Relaxed structures from a DFT study of Mn on Hf's site in free-standing monolayer 1T-HfS2

They can include metastable forms and reference structures, such as a clean host or a free molecule. Learned potentials proposed many of the starting structures, and made any amorphous part.

A slab (Hf35MnS72, charge +1, net moment 4 μB), relaxed in r2SCAN+rVV10:
108
Lattice="21.7999 0 0 -10.8999 18.8793 0 0 0 19" pbc="T T F"
S 1.906 1.1 7.904
S 5.562 1.096 8
S 3.73 4.269 8
S 20.015 1.021 8.118
S 9.105 1.05 8.134
S -0.016 4.133 8.116
S 7.367 4.253 8.075
S 18.042 4.25 8.052
S 1.806 7.332 8.14
S 5.462 7.36 8.134
S 12.702 13.499 8.053
S -7.329 16.799 8.116
S -3.647 16.777 8.141
S 7.254 16.774 8.145
S 10.891 16.824 8.119
S 12.714 1.058 8.162
S 16.342 1.052 8.17
S 10.943 4.22 8.161
S 14.534 4.211 8.195
S -1.837 7.327 8.182
S 16.345 7.343 8.213
S 9.126 7.367 8.161
S 12.738 7.354 8.215
S -3.651 10.479 8.2
S -0.012 10.481 8.17
S 3.62 10.485 8.159
S 7.274 10.482 8.162
S 10.914 10.482 8.196
S 14.531 10.483 8.213
S -5.473 13.624 8.182
S -1.829 13.628 8.171
S 1.799 13.625 8.171
S 5.431 13.635 8.155
S 9.082 13.627 8.17
S -0.01 16.772 8.159
S 3.623 16.765 8.155
Hf 3.69 0.14 9.295
Hf 1.966 3.126 9.295
Hf 19.769 3.206 9.291
Hf 12.661 15.517 9.291
Mn 10.822 18.835 9.325
Hf 5.535 3.196 9.446
Hf 7.293 0.006 9.568
Hf 12.698 3.14 9.614
Hf 16.272 3.107 9.636
Hf 9.11 3.153 9.564
Hf 0.016 6.251 9.577
Hf 3.651 6.313 9.567
Hf 7.286 6.313 9.564
Hf 10.911 6.299 9.632
Hf -1.801 9.436 9.605
Hf 1.813 9.426 9.592
Hf 9.069 9.427 9.614
Hf 16.346 9.438 9.646
Hf 5.45 9.455 9.583
Hf 10.827 12.539 9.637
Hf -3.629 12.601 9.605
Hf -0.002 12.585 9.619
Hf 3.623 12.581 9.605
Hf 7.25 12.609 9.571
Hf -1.83 15.736 9.593
Hf 1.807 15.726 9.605
Hf 5.445 15.73 9.604
Hf -5.478 15.767 9.577
Hf 9.071 15.789 9.616
Hf 7.309 18.841 9.616
Hf 0.013 18.872 9.583
Hf 3.645 18.853 9.571
Hf -3.648 6.337 9.659
Hf 14.526 6.289 9.669
Hf 12.709 9.436 9.669
Hf -7.236 12.551 9.66
S 3.732 2.155 10.832
S -1.805 5.105 10.947
S 1.838 5.122 10.917
S -7.381 14.764 10.947
S -5.545 17.91 10.917
S 0.524 1.496 11.023
S 7.267 2.123 10.962
S 10.894 2.093 11.032
S 18.247 2.138 10.958
S 5.472 5.232 10.962
S 9.077 5.241 11.021
S 0.004 8.338 11.025
S 3.633 8.367 11.019
S 7.259 8.388 11.032
S -1.828 11.531 11.046
S 1.808 11.517 11.039
S 5.445 11.532 11.027
S -3.677 14.714 11.026
S -0.022 14.686 11.039
S 3.624 14.679 11.037
S 7.26 14.675 11.029
S 10.976 14.734 10.958
S -1.837 17.841 11.019
S 1.81 17.829 11.027
S 5.439 17.829 11.028
S 9.043 17.807 11.017
S -9.343 18.586 11.023
S 14.528 2.071 11.058
S 12.71 5.231 11.076
S 16.363 5.223 11.065
S -3.619 8.383 11.082
S 10.885 8.392 11.076
S 14.539 8.394 11.096
S 9.057 11.546 11.059
S -5.449 11.554 11.082
S 12.704 11.559 11.065

A slab (Hf35MnS72, charge +1, net moment 4 μB), relaxed in rev-vdW-DF2:
108
Lattice="21.7761 0 0 -10.888 18.8586 0 0 0 19" pbc="T T F"
S 1.883 1.087 7.88
S 5.559 1.095 7.974
S 18.017 4.247 8.046
S 3.728 4.267 7.974
S 12.686 13.48 8.046
S 20 1.009 8.108
S 9.095 1.05 8.12
S -0.023 4.139 8.083
S 7.364 4.252 8.059
S 1.805 7.326 8.121
S 5.457 7.351 8.12
S 3.618 10.474 8.145
S 5.426 13.621 8.143
S 3.621 16.747 8.143
S -7.315 16.77 8.083
S -3.641 16.759 8.121
S -0.008 16.755 8.144
S 7.246 16.756 8.134
S 10.873 16.816 8.108
S 12.701 1.061 8.152
S 16.325 1.054 8.162
S 10.934 4.218 8.155
S 14.521 4.208 8.195
S -1.841 7.319 8.168
S 12.725 7.347 8.216
S 16.325 7.332 8.209
S 9.12 7.361 8.155
S -3.65 10.465 8.186
S -0.011 10.47 8.153
S 7.269 10.469 8.152
S 10.905 10.472 8.195
S 14.512 10.472 8.209
S -5.47 13.604 8.167
S -1.826 13.614 8.152
S 1.799 13.611 8.157
S 9.075 13.611 8.162
Hf 3.679 0.133 9.267
Hf 1.955 3.119 9.266
Hf 19.752 3.202 9.286
Hf 12.649 15.505 9.286
Mn 10.779 18.795 9.34
Hf 5.519 3.187 9.43
Hf 7.282 0.006 9.566
Hf 9.095 3.148 9.564
Hf 12.681 3.137 9.623
Hf 0.017 6.246 9.569
Hf 3.646 6.304 9.566
Hf 7.274 6.302 9.564
Hf 10.897 6.292 9.643
Hf -1.798 9.427 9.598
Hf 1.812 9.415 9.587
Hf 5.445 9.444 9.582
Hf 9.057 9.414 9.623
Hf -3.623 12.588 9.598
Hf -0.001 12.572 9.616
Hf 3.62 12.567 9.606
Hf 7.242 12.596 9.571
Hf -1.828 15.72 9.587
Hf 1.805 15.71 9.606
Hf 5.439 15.713 9.607
Hf -5.47 15.75 9.569
Hf 9.062 15.768 9.617
Hf 3.642 18.832 9.571
Hf 7.299 18.823 9.617
Hf 0.013 18.852 9.582
Hf 16.253 3.104 9.651
Hf -3.642 6.333 9.669
Hf 14.51 6.282 9.683
Hf 12.695 9.425 9.683
Hf 16.328 9.427 9.651
Hf -7.225 12.538 9.669
Hf 10.814 12.524 9.651
S 3.718 2.147 10.825
S 1.833 5.106 10.916
S -5.55 17.893 10.916
S 0.507 1.5 11.002
S 7.251 2.12 10.969
S 10.879 2.088 11.048
S 18.236 2.135 10.972
S -1.796 5.095 10.957
S 5.462 5.219 10.969
S 9.062 5.232 11.037
S 0.005 8.328 11.032
S 3.626 8.356 11.028
S 7.248 8.377 11.048
S 1.805 11.503 11.049
S 5.438 11.519 11.04
S -3.673 14.698 11.031
S -0.024 14.671 11.048
S 3.62 14.662 11.05
S 7.253 14.66 11.044
S 10.967 14.726 10.972
S -7.374 14.755 10.956
S -1.838 17.821 11.028
S 1.807 17.809 11.04
S 5.434 17.81 11.044
S 9.042 17.793 11.027
S -9.336 18.548 11.002
S 14.511 2.064 11.079
S 12.694 5.223 11.1
S 16.348 5.217 11.089
S -3.61 8.378 11.098
S 10.871 8.382 11.1
S 14.527 8.387 11.12
S -5.438 11.543 11.097
S -1.825 11.519 11.054
S 9.043 11.535 11.079
S 12.692 11.549 11.089

A slab (Hf35MnS72, net moment 3 μB), relaxed in rev-vdW-DF2:
108
Lattice="21.7761 0 0 -10.888 18.8586 0 0 0 19" pbc="T T F"
S 5.414 1.037 8.047
S 16.362 1.036 8.046
S 3.605 4.169 8.045
S 7.252 4.187 8.042
S 10.888 4.187 8.042
S 14.524 4.186 8.041
S 18.171 4.169 8.044
S 5.433 7.331 8.05
S 9.07 7.336 8.042
S 12.705 7.336 8.042
S 16.343 7.331 8.048
S 10.888 10.486 8.044
S 9.08 13.652 8.048
S 12.696 13.652 8.048
S 1.687 0.973 8.108
S 9.065 1.039 8.051
S 12.711 1.039 8.051
S 20.09 0.973 8.107
S 0 4.181 8.05
S -1.808 7.327 8.058
S 1.809 7.327 8.058
S -3.626 10.48 8.058
S 0 10.477 8.062
S 3.627 10.48 8.06
S 7.257 10.489 8.052
S 14.519 10.489 8.05
S -5.448 13.629 8.062
S -1.816 13.622 8.064
S 1.816 13.621 8.064
S 5.448 13.629 8.062
S -7.267 16.767 8.054
S -3.639 16.761 8.063
S 0 16.759 8.062
S 3.639 16.761 8.062
S 7.267 16.767 8.054
S 10.888 16.911 8.11
Mn 0 0 9.501
Hf 3.584 0 9.5
Hf 7.242 0 9.501
Hf 10.888 0 9.501
Hf 14.534 0 9.501
Hf 18.192 0.001 9.499
Hf -1.792 3.103 9.498
Hf 1.791 3.104 9.498
Hf 5.428 3.134 9.486
Hf 9.068 3.141 9.489
Hf 12.707 3.141 9.489
Hf 16.346 3.135 9.484
Hf -3.621 6.272 9.496
Hf 0 6.269 9.511
Hf 3.621 6.272 9.498
Hf 7.254 6.283 9.489
Hf 10.888 6.286 9.487
Hf 14.521 6.284 9.488
Hf -5.444 9.429 9.498
Hf -1.814 9.424 9.508
Hf 1.814 9.424 9.509
Hf 5.444 9.429 9.501
Hf 9.074 9.434 9.491
Hf 12.702 9.435 9.49
Hf -7.266 12.586 9.502
Hf -3.633 12.576 9.511
Hf 0 12.572 9.513
Hf 3.634 12.575 9.512
Hf 7.267 12.586 9.502
Hf 10.888 12.59 9.489
Hf -5.46 15.725 9.515
Hf -1.82 15.718 9.513
Hf 1.819 15.718 9.512
Hf 5.458 15.724 9.515
Hf -9.097 15.753 9.502
Hf 9.094 15.755 9.502
S 0 1.949 10.891
S 3.621 2.091 10.947
S 7.249 2.098 10.94
S 10.888 2.1 10.941
S 14.527 2.098 10.939
S 18.155 2.092 10.946
S 5.44 5.23 10.938
S 9.072 5.238 10.937
S 12.705 5.238 10.936
S 16.336 5.23 10.937
S -3.632 8.37 10.947
S 3.631 8.37 10.949
S 7.262 8.379 10.941
S 10.888 8.383 10.938
S 14.515 8.379 10.939
S -5.455 11.527 10.95
S 9.079 11.531 10.941
S 12.697 11.531 10.941
S 10.888 14.677 10.949
S -9.202 17.885 10.892
S 9.201 17.886 10.893
S -1.809 5.207 10.95
S 1.808 5.207 10.951
S 0 8.373 10.955
S -1.818 11.522 10.957
S 1.817 11.522 10.958
S 5.455 11.528 10.951
S -7.283 14.689 10.956
S -3.637 14.671 10.959
S 0 14.671 10.959
S 3.637 14.672 10.959
S 7.283 14.689 10.956
S -5.475 17.822 10.955
S -1.824 17.819 10.951
S 1.824 17.819 10.951
S 5.475 17.822 10.955

A slab (Hf35MnS72, charge -1, net moment 4 μB), relaxed in rev-vdW-DF2:
108
Lattice="21.7761 0 0 -10.888 18.8586 0 0 0 19" pbc="T T F"
S 19.931 1.065 7.901
S 12.688 1.04 8.031
S 16.29 1.052 7.966
S 0.037 4.193 8.001
S 10.869 4.192 8.03
S 14.492 4.205 7.997
S 18.122 4.224 7.966
S -1.806 7.34 8.039
S 9.062 7.341 8.04
S 12.691 7.35 8.03
S 16.331 7.351 8.03
S 7.275 16.73 8.003
S 3.629 16.753 8.04
S 1.75 0.946 8.148
S 5.397 1.006 8.113
S 9.058 1.036 8.061
S 3.617 4.161 8.056
S 7.242 4.18 8.051
S 1.815 7.33 8.053
S 5.431 7.331 8.051
S -3.624 10.489 8.064
S 0.005 10.478 8.065
S 3.627 10.479 8.06
S 7.255 10.491 8.052
S 10.889 10.497 8.051
S 14.519 10.497 8.061
S -5.437 13.639 8.1
S -1.814 13.621 8.085
S 1.817 13.616 8.066
S 5.448 13.623 8.054
S 9.092 13.647 8.058
S 12.715 13.682 8.113
S -3.642 16.749 8.101
S -0.007 16.753 8.065
S 10.944 16.869 8.149
S -7.26 16.764 8.16
Hf 18.204 0.037 9.335
Hf 19.957 3.075 9.335
Hf 16.334 3.143 9.413
Mn 0 0.001 9.499
Hf 7.236 0.001 9.525
Hf 10.888 0 9.5
Hf 14.54 -0.001 9.475
Hf 1.764 3.055 9.499
Hf 5.415 3.12 9.502
Hf 9.061 3.141 9.494
Hf 12.7 3.14 9.46
Hf -0.006 6.25 9.497
Hf -3.617 6.268 9.474
Hf 3.609 6.251 9.5
Hf 7.244 6.282 9.487
Hf 10.882 6.29 9.478
Hf 14.518 6.291 9.46
Hf -5.444 9.429 9.499
Hf -1.81 9.417 9.505
Hf 1.819 9.414 9.513
Hf 5.444 9.43 9.501
Hf 9.069 9.445 9.487
Hf 12.698 9.442 9.494
Hf -7.27 12.591 9.525
Hf -3.63 12.569 9.538
Hf 0.006 12.569 9.522
Hf 3.645 12.577 9.514
Hf 7.279 12.608 9.501
Hf 10.894 12.609 9.502
Hf -1.812 15.718 9.539
Hf 1.827 15.718 9.507
Hf 5.473 15.739 9.499
Hf 9.124 15.804 9.501
Hf -5.446 15.717 9.587
Hf -9.07 15.784 9.664
Hf -7.316 18.822 9.664
S 18.149 2.095 10.839
S -0.056 1.989 10.851
S 10.896 2.106 10.935
S 14.53 2.111 10.899
S -1.827 5.177 10.886
S 1.795 5.212 10.943
S 5.44 5.236 10.947
S 9.072 5.242 10.935
S 12.703 5.238 10.914
S 16.326 5.221 10.898
S -3.631 8.362 10.938
S -0.002 8.361 10.948
S 3.633 8.368 10.949
S 7.262 8.38 10.941
S 10.884 8.381 10.935
S 14.513 8.37 10.934
S 9.074 11.529 10.948
S 3.646 14.679 10.95
S 7.272 14.698 10.945
S 1.83 17.823 10.939
S 5.491 17.853 10.888
S 9.138 17.914 10.851
S 3.613 2.128 10.998
S 7.259 2.105 10.96
S -5.443 11.508 10.968
S -1.804 11.509 10.969
S 1.826 11.518 10.961
S 5.457 11.528 10.95
S 12.695 11.519 10.96
S -7.234 14.634 11.033
S -3.604 14.653 11.002
S 0.019 14.666 10.97
S 10.852 14.666 10.999
S -5.403 17.806 11.033
S -1.8 17.819 10.969
S -9.042 17.793 11.099

A slab (Hf35MnS72, charge -2, net moment 5 μB), relaxed in rev-vdW-DF2:
108
Lattice="21.7761 0 0 -10.888 18.8586 0 0 0 19" pbc="T T F"
S 5.45 1.04 8.04
S 9.075 1.036 8.044
S 12.701 1.036 8.044
S 16.326 1.04 8.042
S 1.834 1.06 8.043
S 19.941 1.059 8.044
S 3.625 4.201 8.041
S 7.259 4.191 8.025
S 10.888 4.188 8.024
S 14.518 4.191 8.026
S 18.151 4.2 8.042
S 5.434 7.341 8.044
S 9.07 7.336 8.024
S 12.706 7.335 8.025
S 16.341 7.341 8.045
S 7.247 10.481 8.044
S 10.888 10.477 8.025
S 14.528 10.481 8.044
S 9.063 13.619 8.041
S 12.712 13.619 8.041
S 10.887 16.74 8.043
S -7.247 16.756 8.049
S -0.001 4.205 8.05
S -1.805 7.341 8.067
S 1.804 7.341 8.067
S -3.619 10.483 8.066
S 0 10.48 8.08
S 3.619 10.483 8.067
S -5.433 13.625 8.066
S -1.813 13.619 8.08
S 1.812 13.619 8.08
S 5.432 13.626 8.067
S -3.628 16.751 8.066
S 0 16.751 8.066
S 3.628 16.751 8.067
S 7.246 16.756 8.051
Mn -0.001 0 9.503
Hf 3.54 0 9.5
Hf 7.221 0 9.499
Hf 10.888 0 9.5
Hf 14.555 0 9.501
Hf 18.236 0.001 9.502
Hf -1.77 3.066 9.502
Hf 1.77 3.066 9.501
Hf 5.416 3.127 9.465
Hf 9.064 3.135 9.471
Hf 12.711 3.135 9.472
Hf 16.359 3.128 9.467
Hf -3.611 6.253 9.501
Hf 0 6.254 9.536
Hf 3.61 6.253 9.5
Hf 7.246 6.283 9.472
Hf 10.888 6.287 9.469
Hf 14.529 6.283 9.473
Hf -5.444 9.43 9.5
Hf -1.818 9.417 9.529
Hf 1.817 9.417 9.529
Hf 5.444 9.429 9.5
Hf 9.07 9.441 9.472
Hf 12.705 9.442 9.472
Hf -7.278 12.606 9.5
Hf -3.641 12.576 9.528
Hf 0 12.572 9.531
Hf 3.641 12.576 9.529
Hf 7.277 12.605 9.5
Hf 10.888 12.605 9.465
Hf -5.472 15.732 9.534
Hf -1.824 15.724 9.528
Hf 1.823 15.724 9.528
Hf 5.471 15.732 9.536
Hf -9.119 15.793 9.5
Hf 9.117 15.793 9.501
S 7.26 2.108 10.933
S 10.888 2.108 10.933
S 14.516 2.108 10.935
S 5.455 5.233 10.934
S 9.075 5.24 10.92
S 12.7 5.24 10.92
S 16.32 5.234 10.935
S 7.269 8.376 10.934
S 10.888 8.379 10.92
S 14.507 8.376 10.934
S 9.083 11.518 10.934
S 12.692 11.518 10.934
S 0 2.119 10.959
S 3.642 2.103 10.951
S 18.134 2.103 10.953
S -1.825 5.24 10.961
S 1.825 5.24 10.96
S -3.641 8.378 10.956
S 0 8.382 10.975
S 3.64 8.378 10.956
S -5.453 11.518 10.956
S -1.818 11.524 10.976
S 1.817 11.523 10.976
S 5.453 11.517 10.956
S -7.262 14.659 10.959
S -3.63 14.668 10.974
S 0 14.671 10.976
S 3.629 14.668 10.975
S 7.262 14.658 10.96
S 10.888 14.653 10.952
S -9.053 17.799 10.959
S -5.438 17.819 10.959
S -1.813 17.823 10.955
S 1.812 17.823 10.956
S 5.437 17.819 10.961
S 9.053 17.799 10.96
